Relaxed structures: amorphous Ge15S70Te15

A learned potential made each cell by melting and quenching, and DFT then relaxed it at 0 K.

A cell of the glass, with its volume free (Ge15S70Te15), relaxed in r2SCAN+rVV10:
100
Lattice="14.0757 0 0 0 14.0757 0 0 0 14.0757" pbc="T T T"
Ge 5.837 4.114 0.035
S 2.008 4.834 0.209
S 9.013 6.452 0.291
S 3.437 7.783 0.282
S 6.743 9.447 0.618
S 13.671 7.667 0.741
S 9.727 0.357 0.946
S 1.121 0.556 1.023
Ge 9.589 11.236 0.977
Ge 1.609 6.803 1.19
S 10.579 9.281 1.241
S 0.532 11.062 1.232
S 7.379 11.189 1.49
S 11.613 3.519 1.652
S 5.72 5.386 1.857
S 2.798 14.038 2.044
Ge 3.962 1.878 2.103
S 13.541 3.259 2.082
Ge 7.896 5.845 2.136
S 10.537 12.932 2.116
S 2.041 10.145 2.248
S 13.784 1.179 2.374
S 5.993 1.501 2.927
S 8.691 3.955 3.03
S 2.605 3.389 3.053
Ge 9.956 8.554 3.255
S 1.557 6.587 3.394
S 11.522 6.932 3.379
S 7.887 7.632 3.459
Te 1.041 8.89 4.108
S 4.717 10.194 4.402
S 0.797 12.18 4.553
Te 12.609 11.035 4.666
S 9.885 10.104 4.784
Ge 9.709 4.437 4.934
S 4.359 8.072 4.89
Ge 5.598 1.898 5.09
Ge 2.997 2.966 5.216
S 11.063 6.206 5.224
S 10.753 2.462 5.275
S 11.711 13.209 5.407
S 4.971 4.001 5.527
S 6.096 10.888 5.622
S 3.683 0.873 5.662
S 7.49 1.339 6.061
S 0.171 6.591 6.367
Te 5.97 7.405 6.392
S 0.989 12.541 6.524
S 1.367 3.54 6.622
S 8.375 4.961 6.65
S 1.836 5.547 6.881
Te 13.246 0.005 7.062
S 11.164 2.788 7.254
S 5.009 11.493 7.35
Te 8.881 12.679 7.336
Te 9.36 8.772 7.362
Ge 7.796 3.019 7.559
Te 2.34 8.935 7.849
S 10.122 10.891 8.289
S 12.979 9.297 8.384
S 9.633 2.103 8.476
S 11.555 5.842 8.723
S 6.089 3.452 8.856
Te 4.665 7.824 8.935
Te 13.7 6.952 9.041
S 5.907 0.004 9.222
Te 6.003 10.445 9.234
S 2.127 10.904 9.17
S 8.419 7.767 9.44
S 7.471 12.803 9.422
Te 13.889 10.72 10.015
S 11.291 13.642 10.03
S 2.328 2.885 10.06
S 0.957 13.933 10.209
S 12.738 2.703 10.28
Ge 10.107 6.589 10.287
Te 6.509 1.835 10.731
Te 0.518 4.303 10.934
Ge 13.05 0.637 10.964
S 2.276 6.488 11.022
S 9.117 4.732 11.109
S 9.934 0.597 11.221
S 2.19 1.231 11.216
S 13.112 7.25 11.557
S 11.215 7.999 11.631
S 3.909 12.577 11.966
S 5.32 5.289 12.293
S 6.9 13.826 12.607
S 5.98 9.794 12.829
Ge 3.286 6.05 12.883
S 10.126 11.559 12.911
Te 3.613 10.419 13.123
Ge 10.662 13.728 13.107
S 12.887 14.066 13.111
Ge 9.37 4.531 13.314
Te 0.034 9.554 13.421
S 5.177 13.338 13.396
S 11.354 3.522 13.597
S 7.787 3.021 13.852
S 4.339 2.443 14.05

A cell of the glass, with its volume free (Ge15S70Te15), relaxed in r2SCAN+rVV10:
100
Lattice="14.1346 0 0 0 14.1346 0 0 0 14.1346" pbc="T T T"
Ge 3.251 1.578 0.018
S 6.864 5.43 0.114
S 8.436 1.983 0.447
S 12.234 2.423 0.543
Ge 10.218 3.316 0.46
Ge 9.001 5.904 0.504
S 9.427 8.063 0.498
S 3.009 3.691 0.729
S 0.566 6.277 0.684
S 12.19 10.604 1.039
Ge 11.691 0.298 1.093
S 6.583 10.046 1.385
S 4.167 7.155 1.504
S 10.232 11.046 1.452
S 13.775 13.642 1.632
S 3.322 0.204 1.777
S 1.598 3.225 2.144
Ge 6.039 6.048 2.082
S 9.723 4.635 2.218
S 13.402 5.791 2.226
Ge 8.221 8.785 2.234
S 10.263 0.108 2.762
S 12.348 7.441 2.813
S 6.692 13.424 2.754
Ge 5.976 11.37 3.065
S 5.16 4.26 3.164
S 9.707 10.141 3.249
S 3.718 11.415 3.176
S 13.577 12.475 3.301
S 7.457 7.1 3.475
Te 2.974 1.753 3.626
S 13.601 8.764 3.823
S 3.314 9.599 4.054
Te 11.226 1.857 4.161
S 7.237 2.115 4.647
Te 2.226 6.08 4.653
Te 5.698 0.17 4.899
S 6.211 3.838 4.899
S 13.973 13.7 4.888
S 6.623 10.675 5.094
S 1.22 3.88 5.385
S 12.123 0.129 5.605
Te 12.416 4.524 5.715
Ge 4.769 9.626 5.758
S 10.028 4.8 5.996
Te 13.536 8.377 6.175
S 5.222 7.493 6.261
S 1.669 7.394 6.5
S 8.751 8.75 6.465
S 2.826 12.138 6.726
Te 4.521 1.788 7.39
S 1.455 3.674 7.366
S 9.506 1.061 7.49
Ge 6.998 7.838 7.571
S 3.955 10.615 7.601
S 10.237 8.193 7.765
Ge 9.837 5.982 7.866
S 8.298 13.587 8.007
S 7.621 5.806 8.245
Te 13.185 0.288 8.323
Te 2.732 13.972 8.31
Te 13.201 4.137 8.463
S 10.994 1.417 8.795
S 6.072 2.254 9.167
Te 12.473 11.054 9.229
S 6.267 9.064 9.284
S 10.939 5.059 9.484
Ge 7.169 0.372 9.725
Te 0.432 6.411 9.703
S 2.317 2.397 10.128
S 8.977 11.054 10.099
S 2.711 10.947 10.348
S 10.63 12.196 10.343
S 5.756 12.933 10.408
S 12.249 9.126 10.634
Te 2.62 8.468 10.652
S 13.614 14.102 10.69
S 6.015 5.548 10.974
Ge 6.766 7.682 10.981
S 8.544 1.418 11.151
S 9.012 7.866 11.196
Te 0.486 2.131 11.427
S 13.175 6.219 11.718
S 8.873 9.838 11.783
S 4.232 5.603 12
S 13.452 9.718 12.238
Te 2.115 12.244 12.208
Ge 5.541 13.493 12.568
S 4.963 1.53 12.715
S 5.902 8.774 12.712
S 10.147 4.904 13.01
S 2.326 8.339 13.003
Ge 8.862 0.373 13.115
S 0.044 5.157 13.174
S 10.871 13.519 13.336
Ge 4.34 7.376 13.415
S 1.176 0.928 13.471
S 7.457 12.856 13.549
S 4.124 12.09 13.554
S 12.673 8.982 13.95

A cell of the glass, with its volume free (Ge15S70Te15), relaxed in r2SCAN+rVV10:
100
Lattice="14.1469 0 0 0 14.1469 0 0 0 14.1469" pbc="T T T"
Te 2.67 9.29 0.076
S 8.599 2.164 0.297
S 7.11 9.306 0.361
Ge 7.94 0.097 0.848
S 11.525 11.278 0.752
Ge 13.604 2.862 0.868
S 5.136 3.374 0.906
S 4.854 5.431 0.872
S 1.77 7.341 1.196
S 13.205 10.221 1.24
S 0.089 0.78 1.438
Ge 4.403 10.678 1.455
S 12.301 0.12 1.608
S 11.584 3.353 1.691
S 5.866 14.055 1.68
S 0.66 4.447 1.874
S 12.123 7.024 2.102
S 6.368 9.875 2.186
S 9.376 13.643 2.464
Ge 12.775 4.952 2.698
S 5.309 6.144 2.735
S 9.755 9.531 2.885
S 3.304 11.875 2.946
Te 14.105 11.089 3.338
S 6.209 0.899 3.453
Ge 10.511 7.545 3.564
Te 1.732 7.643 3.628
S 8.766 6.138 3.838
Te 3.451 5.514 4.153
Ge 7.98 13.87 4.159
Ge 9.285 10.566 4.825
S 12.921 4.337 4.859
S 7.433 11.831 4.886
S 11.02 3.654 5.096
Te 3.608 10.496 5.056
S 12.597 10.502 5.142
S 6.675 3.645 5.295
S 11.072 11.89 5.277
Ge 9.971 5.572 5.645
S 11.387 7.308 5.602
S 8.751 1.042 5.828
S 4.291 12.823 5.841
S 6.94 1.871 6.326
S 6.047 6.998 6.475
S 8.969 9.056 6.476
Te 12.965 0.295 6.673
S 2.068 1.396 6.713
S 1.045 8.311 6.704
S 1.631 4.96 6.954
Ge 6.902 5.001 7.096
S 7.492 10.001 7.529
S 1.048 13.967 7.524
S 12.871 2.507 7.622
S 5.287 12.893 7.579
Ge 0.923 3.058 7.734
S 9.02 5.31 7.661
S 4.203 9.763 7.744
S 12.337 5.666 8.02
Te 4.32 7.449 8.141
Te 0.352 6.887 8.358
S 8.515 11.532 8.437
S 5.767 4.013 8.739
Te 11.615 12.721 9.014
S 3.982 13.46 9.103
S 8.674 1.746 9.158
S 12.958 8.936 9.197
Te 1.906 10.492 9.443
S 5.86 7.365 9.942
S 0.991 2.904 9.967
S 11.798 5.602 9.978
S 9.324 8.224 9.954
Ge 7.278 3.173 10.203
S 2.958 3.46 10.346
Ge 9.05 10.413 10.323
Ge 11.488 7.834 10.408
S 3.692 11.862 10.354
Te 12.831 0.384 10.582
S 9.174 0.585 10.795
S 6.947 10.462 11.23
S 10.822 11.388 11.167
S 8.616 4.582 11.328
S 2.541 6.97 11.431
Te 0.083 11.022 11.64
S 10.762 1.341 11.719
S 6.011 2.11 11.709
Te 4.541 8.24 11.911
Te 1.857 0.23 12.02
Te 2.854 4.739 12.354
S 11.816 7.829 12.669
S 13.497 3.222 12.775
S 13.61 5.232 12.797
S 7.371 5.205 12.851
S 11.558 5.85 12.991
S 1.278 12.355 13.21
Ge 6.914 11.203 13.31
S 8.426 12.831 13.341
S 2.825 1.452 13.648
Ge 6.793 3.149 13.554
S 4.856 11.95 13.751
S 11.955 13.095 14.085

A cell of the glass, with its volume free (Ge15S70Te15), relaxed in r2SCAN+rVV10:
100
Lattice="14.1898 0 0 0 14.1898 0 0 0 14.1898" pbc="T T T"
S 12.278 12.962 0.105
S 9.494 9.002 0.249
S 1.887 2.958 0.325
S 6.011 8.589 0.284
Ge 8.441 10.959 0.317
S 9.625 1.483 0.423
S 5.508 3.476 0.565
S 3.58 6.243 0.748
S 1.628 6.819 0.967
S 2.652 10.207 0.972
Te 12.68 10.763 0.958
S 9.452 3.366 1.168
S 3.074 12.181 1.299
S 12.667 2.374 1.41
Ge 3.543 4.063 1.379
S 12.521 6.185 1.593
Te 5.774 1.367 1.715
Ge 1.033 13.08 1.713
Ge 0.628 2.337 2.078
S 8.396 12.119 2.253
Ge 12.576 4.202 2.719
S 9.01 6.676 2.735
S 13.833 11.748 2.846
S 8.302 3.182 2.896
S 1.471 0.575 3.127
S 9.917 11.556 3.496
S 3.405 3.82 3.645
S 0.451 3.972 3.579
Te 10.653 8.106 3.797
Ge 9.247 4.861 4.015
S 5.198 3.06 4.226
S 0.028 8.815 4.295
S 5.751 10.969 4.324
S 7.198 0.146 4.406
S 11.367 4.344 4.575
S 9.354 9.951 4.642
S 3.576 8.259 4.654
S 0.118 6.846 4.802
Te 5.929 5.495 5.064
S 10.501 0.76 5.343
S 2.056 11.584 5.41
Ge 1.846 9.363 5.534
Ge 6.332 12.667 5.601
Ge 5.26 9.28 5.742
S 8.071 4.779 5.909
S 6.855 7.867 6.123
Ge 8.516 0.266 6.21
S 13.828 0.782 6.462
S 13.23 6.641 6.621
S 4.649 13.701 6.649
S 11.884 11.869 6.866
Ge 11.794 14.131 6.939
S 8.095 12.392 6.994
Ge 3.423 11.936 7.147
S 13.654 8.418 7.52
S 7.834 1.857 7.614
S 1.352 3.722 7.628
S 1.514 8.577 7.642
S 4.593 10.145 7.733
S 13.657 11.66 7.86
Ge 14.027 2.173 8.177
S 12.268 3.488 8.517
S 10.354 6.242 8.665
S 2.177 12.69 8.849
S 4.59 6.931 8.939
S 10.878 0.143 8.993
S 10.64 8.173 8.981
Te 6.889 6.194 9.41
Te 8.431 9.259 9.429
Te 1.683 5.181 9.552
Te 7.592 0.682 9.736
Ge 11.034 2.219 9.838
S 9.645 11.357 9.845
S 13.264 11.836 9.918
S 0.259 0.866 9.963
S 9.255 3.576 10.324
S 13.841 6.218 10.309
Te 3.415 1.578 10.368
S 10.27 5.309 10.636
S 4.087 7.888 10.676
Te 5.917 2.527 10.814
Te 2.904 11.566 10.881
S 5.581 9.271 10.976
S 13.954 2.196 11.433
Te 0.382 10.42 11.441
S 10.516 11.463 11.681
S 6.584 5.865 11.769
S 11.974 1.872 11.886
Ge 6.809 8.027 12.443
S 8.959 8.751 12.394
Te 3.137 13.994 12.406
Te 13.796 5.201 12.525
S 9.195 12.421 12.933
S 8.071 1.411 13.242
S 2.615 9.767 13.158
S 0.913 7.198 13.306
Te 11.352 5.935 13.717
S 6.588 0.166 13.899
S 0.019 13.604 13.937
S 6.22 10.59 14.081

A cell of the glass, with its volume free (Ge15S70Te15), relaxed in r2SCAN+rVV10:
100
Lattice="14.2857 0 0 0 14.2857 0 0 0 14.2857" pbc="T T T"
S 5.396 1.573 0.132
S 0.506 9.8 0.17
S 2.782 12.725 0.508
S 5.977 13.854 0.505
Te 11.218 5.67 0.844
S 5.994 6.704 1.024
Ge 13.135 10.997 1.045
S 11.09 0.335 1.42
Te 13.488 0.449 1.525
Te 0.107 5.887 1.476
S 1.976 2.329 1.854
Te 4.113 10.098 2.202
Ge 5.682 2.054 2.303
S 12.113 9.379 2.277
S 7.907 1.76 2.494
S 13.956 12.561 2.474
S 6.5 10.103 2.567
Ge 6.867 7.918 2.672
S 1.096 7.502 2.82
S 9.093 7.625 2.95
S 5.416 4.133 3.162
S 1.074 3.457 3.28
S 9.811 11.249 3.365
S 4.603 0.615 3.604
Te 12.948 2.89 3.816
S 11.523 10.225 4.002
S 3.409 9.225 4.311
Ge 7.897 0.851 4.519
S 12.636 6.552 4.531
S 4.007 3.925 4.631
S 7.199 13.024 4.563
S 6.262 7.067 4.661
S 14.246 7.688 4.675
S 10.046 0.49 5.045
Ge 8.46 6.963 4.98
Ge 9.344 12.618 5.057
Ge 4.743 1.94 5.415
S 13.138 4.683 5.389
Te 13.156 13.16 5.527
S 4.047 10.757 5.57
S 9.434 5.067 5.69
S 6.881 2.108 6.08
S 0.983 12.194 6.192
S 9.061 8.27 6.715
S 1.652 1.62 6.852
S 3.538 0.843 6.954
S 9.3 11.576 7.002
S 12.574 9.969 7.447
Ge 9.826 6.358 7.479
Ge 3.673 9.906 7.602
S 12.262 13.713 7.678
Ge 0.349 10.757 7.799
S 5.281 8.381 7.918
S 1.661 8.935 7.868
S 9.924 2.102 8.036
Ge 11.277 11.735 8.042
S 4.963 4.282 8.077
S 11.915 6.43 8.288
S 12.022 4.412 8.671
S 3.905 11.841 8.688
Te 1.321 2.965 8.86
S 8.912 0.579 8.994
S 8.668 5.621 9.262
Te 3.466 5.634 9.409
Ge 9.957 3.826 9.475
S 0.429 12.059 9.639
Te 6.363 3.096 9.741
S 4.978 7.527 9.748
S 7.237 12.373 10.042
Te 8.599 10.363 10.057
S 10.688 11.483 10.21
S 5.134 0.941 10.291
S 1.778 1.157 10.407
S 12.237 0.406 10.619
Te 5.134 11.348 10.68
Ge 10.055 0.828 10.912
S 13.795 10.957 11.111
S 3.54 1.46 11.415
S 9.691 2.977 11.512
S 0.68 4.828 11.548
S 6.149 4.322 11.616
Te 1.485 7.236 11.7
Te 12.641 4.369 11.802
S 2.911 9.709 11.945
S 12.831 0.616 12.585
Ge 1.2 10.865 12.601
S 9.292 13.897 12.607
S 9.646 7.914 12.739
S 1.562 13.037 13.19
Te 3.523 4.348 13.317
S 9.498 5.993 13.312
Te 6.13 8.285 13.475
S 3.039 6.655 13.578
Ge 11.247 13.714 13.67
S 11.612 11.515 13.772
S 8.37 9.042 13.928
S 4.677 12.656 13.857
S 12.247 3.69 14.109
S 1.58 3.071 14.258
S 12.785 7.201 14.26

A cell of the glass, with its volume free (Ge15S70Te15), relaxed in r2SCAN+rVV10:
100
Lattice="14.0794 0 0 0 14.0794 0 0 0 14.0794" pbc="T T T"
S 7.495 8.543 0.009
S 12.43 12.335 0.024
S 1.541 5.213 0.118
Te 12.287 8.124 0.14
Ge 6.927 11.74 0.181
S 2.181 13.924 0.21
S 5.626 7.86 0.574
S 13.671 2.253 0.81
S 2.291 6.816 1.303
S 1.436 10.813 1.263
Te 9.232 12.512 1.431
S 10.055 4.566 1.566
Te 5.64 4.738 1.709
Ge 1.037 0.855 1.863
S 5.507 11.336 1.855
Ge 13.675 11.878 1.856
S 4.22 1.333 2.297
S 0.638 7.392 2.29
Te 8.91 2.608 2.36
Ge 5.453 9.15 2.403
Te 8.929 6.357 2.743
S 9.486 10.64 2.909
S 5.585 2.638 2.971
S 7.7 13.846 2.992
S 10.822 1.33 3.156
S 2.436 2.014 3.181
S 12.732 10.329 3.187
S 3.426 9.018 3.265
S 14.071 13.556 3.264
S 10.921 7.551 3.368
S 13.384 4.403 3.718
S 11.124 11.261 4.003
S 6.876 8.66 4.096
Ge 0.597 6.194 4.231
S 2.685 5.641 4.817
S 5.936 6.988 4.856
S 8.307 13.433 4.859
Ge 3.754 7.626 4.999
S 11.896 4.366 5.137
Ge 9.998 0.922 5.174
S 3.075 12.089 5.232
Ge 11.523 6.577 5.299
S 7.799 3.678 5.657
S 13.566 7.471 5.669
S 11.853 0.133 6.114
S 4.773 1.389 6.072
S 13.761 11.291 6.323
S 9.419 2.662 6.478
Te 4.63 10.642 6.694
Ge 1.552 12.489 6.709
S 1.076 0.616 6.83
S 9.988 7.283 6.755
S 3.085 8.676 6.801
S 10.432 10.807 7.192
Te 6.209 3.859 7.427
Te 5.863 13.609 7.438
Ge 3.073 1.294 7.513
Ge 11.112 12.902 7.738
S 13.765 4.168 7.837
S 2.775 3.361 8.381
S 9.194 13.823 8.411
Te 9.576 5.639 8.52
Ge 13.758 11.129 8.547
S 7.205 5.876 8.562
Te 6.589 9.282 8.605
S 12.817 5.637 8.826
S 1.785 11.786 8.877
S 4.057 13.995 9.016
S 9.999 10.366 9.146
S 0.94 3.236 9.262
Te 0.503 7.453 9.348
S 12.537 12.814 9.412
S 6.463 11.562 9.539
S 13.091 9.305 9.654
Ge 8.642 12.071 9.685
Te 3.089 9.274 10.251
S 7.357 1.369 10.438
S 11.451 3.029 10.911
S 4.283 7.238 10.889
S 2.968 5.679 11.095
Te 10.039 7.695 11.07
Te 5.368 2.409 11.291
S 9.298 12.515 11.777
S 11.277 1.286 11.965
S 6.292 4.487 12.084
Ge 8.121 0.28 12.236
S 2.945 10.589 12.271
Te 12.069 4.794 12.494
S 9.864 5.763 12.455
S 13.712 12.026 12.529
S 0.18 8.262 12.831
S 7.123 10.081 12.772
S 0.331 1.996 12.953
S 3.136 4.882 13.007
S 10.625 9.255 12.96
Ge 0.934 10.31 13.21
S 9.733 1.45 13.335
S 2.309 1.66 13.286
S 6.332 13.782 13.55
S 7.148 4.292 13.927
